Relaxed structures: Cmcm CsCuO(110) on P-3m1 Ba5Nb4O15(0001)

2 cells of CsCuO(110) on 2 of Ba5Nb4O15(0001), with [1-10] along [11-20]; the film is strained by +2.0% and −2.3% in the plane and +0.8% along its normal. The learned potential PET-MAD placed the film on the substrate, for up to three pairs of terminations. DFT then relaxed up to 6 Å on each side of the interface, with the rest of the substrate held and the rest of the film rigid, and the same atoms of each slab alone.

The interface (20 Ba, 20 Cs, 20 Cu, 16 Nb and 80 O atoms), relaxed in r2SCAN+rVV10:
156
Lattice="5.789 0 0 0 10.0268 0 0 0 61.44" pbc="T T F"
Ba 0.001 3.347 6.819
Ba 2.896 8.36 6.819
O 1.411 0.825 7.075
O 4.366 0.81 7.078
O 2.9 3.378 7.079
O 1.471 5.823 7.078
O 4.306 5.839 7.075
O 0.005 8.391 7.079
Nb 0 0.001 7.893
Nb 2.894 5.015 7.893
Ba 2.894 1.672 9.135
Ba 5.788 6.685 9.135
O 5.787 1.716 9.388
O 1.411 4.155 9.389
O 4.381 4.158 9.386
O 2.893 6.729 9.388
O 1.487 9.171 9.386
O 4.305 9.168 9.389
Nb 0 3.344 10.433
Nb 2.895 8.357 10.433
Ba 0 0 11.665
O 2.894 0 11.665
O 1.447 2.507 11.665
O 4.342 2.507 11.665
O 0 5.013 11.665
Ba 2.894 5.013 11.665
O 1.447 7.52 11.665
O 4.342 7.52 11.665
Nb 2.894 1.671 12.903
Nb 0 6.685 12.903
O 1.469 0.848 13.927
O 4.32 0.848 13.927
O 2.894 3.317 13.927
O 1.426 5.861 13.927
O 4.363 5.861 13.927
O 0 8.331 13.927
Ba 0 3.342 14.121
Ba 2.894 8.356 14.121
Nb 0 0 15.398
Nb 2.894 5.013 15.398
O 0 1.647 16.225
O 1.468 4.19 16.225
O 4.321 4.19 16.225
O 2.894 6.66 16.225
O 1.426 9.204 16.225
O 4.363 9.204 16.225
Ba 2.894 1.671 16.703
Ba 0 6.685 16.703
Ba 0 3.342 18.379
Ba 2.894 8.356 18.379
O 1.426 0.823 18.857
O 4.363 0.823 18.857
O 2.894 3.367 18.857
O 1.468 5.837 18.857
O 4.321 5.837 18.857
O 0 8.38 18.857
Nb 0 0 19.684
Nb 2.894 5.013 19.684
Ba 2.894 1.671 20.961
Ba 0 6.685 20.961
O 0 1.696 21.156
O 1.426 4.165 21.156
O 4.363 4.165 21.156
O 2.894 6.709 21.156
O 1.469 9.179 21.156
O 4.32 9.179 21.156
Nb 0 3.342 22.179
Nb 2.894 8.356 22.179
Ba 0 0 23.417
O 2.894 0 23.417
O 1.447 2.507 23.417
O 4.342 2.507 23.417
O 0 5.013 23.417
Ba 2.894 5.013 23.417
O 1.447 7.52 23.417
O 4.342 7.52 23.417
Nb 2.891 1.677 24.645
Nb 0.002 6.687 24.656
O 1.438 5.837 25.647
O 1.44 0.861 25.653
O 4.284 0.855 25.722
O 2.882 3.309 25.681
O 4.384 5.891 25.711
O 0.044 8.337 25.675
Ba 5.758 3.351 25.911
Ba 2.912 8.345 25.925
Nb 0.085 0 27.126
Nb 2.793 5.012 27.158
O 5.777 1.609 28.035
O 1.403 4.171 27.984
O 4.244 4.223 28.009
O 2.815 6.642 27.979
O 4.51 9.144 28.019
O 1.534 9.331 28
Ba 3.091 1.614 28.394
Ba 5.408 6.645 28.535
Cs 0.249 3.601 30.434
Cs 0.365 9.466 30.654
O 3.953 1.528 30.948
O 4.612 6.527 31.122
Cu 3.499 5.31 31.942
Cu 3.531 7.757 31.949
Cu 3.226 0.253 31.998
Cu 3.171 2.807 31.958
O 2.373 4.164 32.823
O 2.442 8.91 32.858
Cs 0.718 6.563 33.603
Cs 0.538 1.646 33.843
Cs 3.218 4.054 35.642
Cs 3.218 9.068 35.642
O 1.578 1.585 36.585
O 1.578 6.598 36.585
Cu 0.481 0.342 37.307
Cu 0.481 2.848 37.307
Cu 0.481 5.355 37.307
Cu 0.481 7.862 37.307
O 5.173 4.111 38.027
O 5.173 9.124 38.027
Cs 3.531 1.637 38.975
Cs 3.531 6.651 38.975
Cs 0.403 4.054 40.864
Cs 0.403 9.068 40.864
O 4.551 1.585 41.806
O 4.551 6.598 41.806
Cu 3.454 0.342 42.528
Cu 3.455 2.848 42.528
Cu 3.454 5.355 42.528
Cu 3.455 7.862 42.528
O 2.357 4.111 43.249
O 2.357 9.124 43.249
Cs 0.715 1.637 44.197
Cs 0.715 6.651 44.197
Cs 3.377 4.054 46.085
Cs 3.377 9.068 46.085
O 1.736 1.585 47.027
O 1.736 6.598 47.027
Cu 0.639 0.342 47.749
Cu 0.639 2.848 47.75
Cu 0.639 5.355 47.749
Cu 0.639 7.862 47.75
O 5.331 4.111 48.47
O 5.331 9.124 48.47
Cs 3.689 1.637 49.418
Cs 3.689 6.651 49.418
Cs 0.495 4.098 51.305
Cs 0.495 9.112 51.305
O 4.705 1.599 52.349
O 4.705 6.613 52.349
Cu 3.548 0.343 52.982
Cu 3.549 2.854 52.987
Cu 3.548 5.356 52.982
Cu 3.549 7.868 52.987
O 2.398 4.105 53.612
O 2.398 9.119 53.612
Cs 0.825 1.61 54.611
Cs 0.825 6.624 54.611

The strained slab of Cmcm CsCuO(110) alone (20 Cs, 20 Cu and 20 O atoms), relaxed in r2SCAN+rVV10:
60
Lattice="5.789 0 0 0 10.0268 0 0 0 38.4" pbc="T T F"
Cs 0.32 4.079 7.172
Cs 0.319 9.094 7.17
O 4.529 1.569 8.12
O 4.528 6.583 8.119
Cu 3.378 0.32 8.749
Cu 3.378 2.819 8.749
Cu 3.378 5.333 8.75
Cu 3.378 7.832 8.748
O 2.229 4.076 9.389
O 2.228 9.089 9.387
Cs 0.629 1.563 10.433
Cs 0.628 6.577 10.433
Cs 3.22 4.053 12.315
Cs 3.22 9.066 12.315
O 1.579 1.583 13.258
O 1.579 6.597 13.258
Cu 0.482 0.34 13.979
Cu 0.483 2.847 13.98
Cu 0.482 5.354 13.979
Cu 0.483 7.86 13.98
O 5.174 4.109 14.7
O 5.174 9.123 14.7
Cs 3.532 1.636 15.648
Cs 3.532 6.649 15.648
Cs 0.404 4.053 17.536
Cs 0.404 9.066 17.536
O 4.553 1.583 18.479
O 4.553 6.597 18.479
Cu 3.456 0.34 19.201
Cu 3.456 2.847 19.201
Cu 3.456 5.354 19.201
Cu 3.456 7.86 19.201
O 2.359 4.109 19.921
O 2.359 9.123 19.921
Cs 0.717 1.636 20.869
Cs 0.717 6.649 20.869
Cs 3.378 4.053 22.758
Cs 3.378 9.066 22.758
O 1.738 1.583 23.7
O 1.738 6.597 23.7
Cu 0.64 0.34 24.422
Cu 0.641 2.847 24.422
Cu 0.64 5.354 24.422
Cu 0.641 7.86 24.422
O 5.332 4.109 25.143
O 5.332 9.123 25.143
Cs 3.69 1.636 26.091
Cs 3.69 6.649 26.091
Cs 0.496 4.097 27.978
Cs 0.496 9.11 27.978
O 4.706 1.598 29.021
O 4.706 6.611 29.021
Cu 3.549 0.342 29.655
Cu 3.551 2.853 29.66
Cu 3.549 5.355 29.655
Cu 3.551 7.866 29.66
O 2.4 4.104 30.285
O 2.4 9.117 30.285
Cs 0.826 1.609 31.284
Cs 0.826 6.622 31.284
